Relaxed structures: Fm-3m SrCl2(111) on R-3m Ba3As2O8(0001)

4 cells of SrCl2(111) on 3 of Ba3As2O8(0001), with [1-10] along [10-10]; the film is strained by +1.2% and +1.2% in the plane and −1.3% along its normal. The learned potential PET-MAD placed the film on the substrate, for up to three pairs of terminations. DFT then relaxed up to 6 Å on each side of the interface, with the rest of the substrate held and the rest of the film rigid, and the same atoms of each slab alone.

The interface (18 As, 27 Ba, 40 Cl, 72 O and 20 Sr atoms), relaxed in r2SCAN+rVV10:
177
Lattice="0 9.9625 0 -8.6278 -4.9813 0 0 0 53.76" pbc="T T F"
Ba -5.747 -0.002 6.822
Ba -8.623 4.979 6.822
Ba -2.872 4.979 6.822
O -2.89 0.076 7.25
O -5.766 5.057 7.25
O -0.015 5.057 7.25
O -7.117 -2.513 7.26
O -7.248 2.444 7.257
O -1.496 2.444 7.257
O -4.241 2.469 7.26
O -4.372 7.425 7.257
O -1.365 7.45 7.26
As -2.875 1.66 7.85
As -5.751 6.641 7.85
As 0.001 6.641 7.85
Ba -8.626 -1.656 9.337
Ba -2.874 -1.656 9.337
O -5.752 -0.003 9.279
Ba -5.75 3.325 9.337
O -2.876 4.978 9.279
O 0 9.959 9.279
O -2.876 1.651 9.546
O -5.752 6.632 9.546
O 0 6.632 9.546
As -5.752 0 10.971
As 0 0 10.971
As -2.876 4.981 10.971
O -7.14 -0.802 11.527
O -4.364 -0.801 11.527
O -1.388 -0.801 11.527
O -5.752 1.603 11.527
O 0 1.603 11.527
O -7.24 4.18 11.527
O -4.264 4.18 11.527
O -1.488 4.18 11.527
O -2.876 6.584 11.527
Ba -5.752 -3.321 12.096
Ba -2.876 1.66 12.096
Ba 0 6.642 12.096
Ba -2.876 -1.66 13.742
Ba -5.752 3.321 13.742
Ba 0 3.321 13.742
O -7.24 -4.18 14.311
O -5.752 -1.603 14.311
O -7.14 0.801 14.311
O -4.364 0.802 14.311
O -1.388 0.801 14.311
O -2.876 3.378 14.311
O -4.264 5.783 14.311
O -1.488 5.783 14.311
O 0 8.36 14.311
As -5.752 0 14.89
As 0 0 14.89
As -2.876 4.981 14.89
O -2.876 -1.66 16.321
O -5.752 3.321 16.321
O 0 3.321 16.321
Ba -5.752 -3.321 16.453
Ba -2.876 1.66 16.453
Ba 0 6.642 16.453
O -5.752 0 16.585
O 0 0 16.585
O -2.876 4.981 16.585
As -2.876 -1.66 18.016
As -5.752 3.321 18.016
As 0 3.321 18.016
O -7.24 -2.462 18.595
O -4.264 -2.462 18.595
O -2.876 -0.057 18.595
O -7.14 2.519 18.595
O -4.364 2.519 18.595
O -1.388 2.519 18.595
O -5.752 4.924 18.595
O 0 4.924 18.595
O -1.488 7.501 18.595
Ba -5.752 0 19.164
Ba 0 0 19.164
Ba -2.876 4.981 19.164
Ba -5.752 -3.321 20.81
Ba -2.876 1.66 20.81
Ba 0 6.642 20.81
O -7.245 -0.863 21.37
O -4.264 -0.857 21.368
O -1.49 -0.859 21.373
O -5.75 1.721 21.37
O -0.002 1.718 21.364
O -7.134 4.119 21.371
O -4.363 4.122 21.365
O -1.386 4.121 21.372
O -2.876 6.706 21.371
As -2.878 -1.655 21.923
As -5.746 3.321 21.923
As -0.003 3.316 21.922
O -8.615 1.655 23.396
O -2.878 1.668 23.374
O -5.756 6.63 23.388
O -2.884 -1.655 23.613
Ba -5.773 -0.002 23.566
O -5.739 3.323 23.612
O 0 3.306 23.611
Ba -8.607 4.974 23.566
Ba -2.878 4.998 23.567
As -8.626 1.66 25.093
As -2.876 1.662 25.064
As -5.752 6.641 25.084
O -5.802 -1.733 25.667
O -7.258 0.855 25.686
O -4.256 0.887 25.667
O -1.515 0.853 25.664
O -2.856 3.243 25.673
O -8.614 3.251 25.674
O -7.099 5.805 25.68
O -4.351 5.894 25.674
O -1.383 5.859 25.673
Ba -2.874 -1.636 26.067
Ba -5.733 3.309 26.069
Ba -0.02 3.311 26.066
Cl -8.625 -3.2 29.025
Cl -4.25 -0.87 29.019
Cl -4.42 4.139 29.023
Cl -0.016 6.668 29.058
Sr -2.889 1.683 29.979
Sr -7.142 -0.758 30.075
Sr -7.274 4.206 30.074
Sr -2.881 6.59 30.079
Cl -5.765 -3.296 31.018
Cl -1.461 -0.787 31.002
Cl -5.745 1.683 31
Cl -1.463 4.158 31.001
Cl -7.206 -0.8 33.012
Cl -2.89 1.685 32.986
Cl -7.206 4.17 33.011
Cl -2.883 6.665 33.014
Sr -5.765 -3.296 33.98
Sr -1.451 -0.805 33.98
Sr -5.765 1.685 33.98
Sr -1.451 4.176 33.98
Cl -4.327 -0.806 34.956
Cl -0.014 1.685 34.956
Cl -4.327 4.175 34.956
Cl -0.014 6.666 34.956
Cl -5.765 -3.297 36.971
Cl -1.452 -0.806 36.971
Cl -5.765 1.685 36.971
Cl -1.452 4.175 36.971
Sr -4.327 -0.805 37.948
Sr -0.013 1.685 37.948
Sr -4.327 4.176 37.948
Sr -0.013 6.666 37.948
Cl -7.203 -0.806 38.925
Cl -2.889 1.684 38.925
Cl -7.203 4.175 38.925
Cl -2.889 6.666 38.925
Cl -4.328 -0.806 40.94
Cl -0.014 1.685 40.94
Cl -4.328 4.175 40.94
Cl -0.014 6.666 40.94
Sr -7.203 -0.806 41.916
Sr -2.889 1.685 41.916
Sr -7.203 4.176 41.916
Sr -2.889 6.666 41.916
Cl -5.766 -3.297 42.885
Cl -1.453 -0.806 42.885
Cl -5.766 1.685 42.885
Cl -1.453 4.175 42.885
Cl -7.21 -0.808 44.889
Cl -2.896 1.683 44.889
Cl -7.21 4.173 44.889
Cl -2.896 6.664 44.889
Sr -5.773 -3.3 45.854
Sr -1.459 -0.81 45.854
Sr -5.773 1.681 45.854
Sr -1.459 4.172 45.854
Cl -4.33 -0.804 46.92
Cl -0.016 1.687 46.92
Cl -4.33 4.177 46.92
Cl -0.016 6.668 46.92

The strained slab of Fm-3m SrCl2(111) alone (40 Cl and 20 Sr atoms), relaxed in r2SCAN+rVV10:
60
Lattice="0 9.9625 0 -8.6278 -4.9813 0 0 0 32" pbc="T T F"
Cl -4.326 -0.807 7.028
Cl -0.012 1.684 7.028
Cl -4.326 4.175 7.028
Cl -0.012 6.665 7.028
Sr -7.203 -0.806 8.095
Sr -2.889 1.685 8.095
Sr -7.203 4.175 8.095
Sr -2.889 6.666 8.095
Cl -5.766 -3.296 9.059
Cl -1.452 -0.806 9.059
Cl -5.766 1.685 9.059
Cl -1.452 4.175 9.059
Cl -7.203 -0.806 11.065
Cl -2.889 1.685 11.065
Cl -7.203 4.176 11.065
Cl -2.889 6.666 11.065
Sr -5.765 -3.296 12.032
Sr -1.451 -0.805 12.032
Sr -5.765 1.685 12.032
Sr -1.451 4.176 12.032
Cl -4.327 -0.806 13.008
Cl -0.013 1.685 13.008
Cl -4.327 4.175 13.008
Cl -0.013 6.666 13.008
Cl -5.765 -3.297 15.023
Cl -1.451 -0.806 15.023
Cl -5.765 1.685 15.023
Cl -1.451 4.175 15.023
Sr -4.327 -0.805 16
Sr -0.013 1.685 16
Sr -4.327 4.176 16
Sr -0.013 6.667 16
Cl -7.203 -0.806 16.977
Cl -2.889 1.685 16.977
Cl -7.203 4.175 16.977
Cl -2.889 6.666 16.977
Cl -4.327 -0.806 18.992
Cl -0.013 1.685 18.992
Cl -4.327 4.175 18.992
Cl -0.013 6.666 18.992
Sr -7.203 -0.805 19.968
Sr -2.889 1.685 19.968
Sr -7.203 4.176 19.968
Sr -2.889 6.667 19.968
Cl -5.766 -3.297 20.937
Cl -1.452 -0.806 20.937
Cl -5.766 1.685 20.937
Cl -1.452 4.175 20.937
Cl -7.21 -0.808 22.941
Cl -2.896 1.683 22.941
Cl -7.21 4.173 22.941
Cl -2.896 6.664 22.941
Sr -5.772 -3.3 23.906
Sr -1.458 -0.81 23.906
Sr -5.772 1.681 23.906
Sr -1.458 4.172 23.906
Cl -4.33 -0.804 24.972
Cl -0.016 1.687 24.972
Cl -4.33 4.177 24.972
Cl -0.016 6.668 24.972
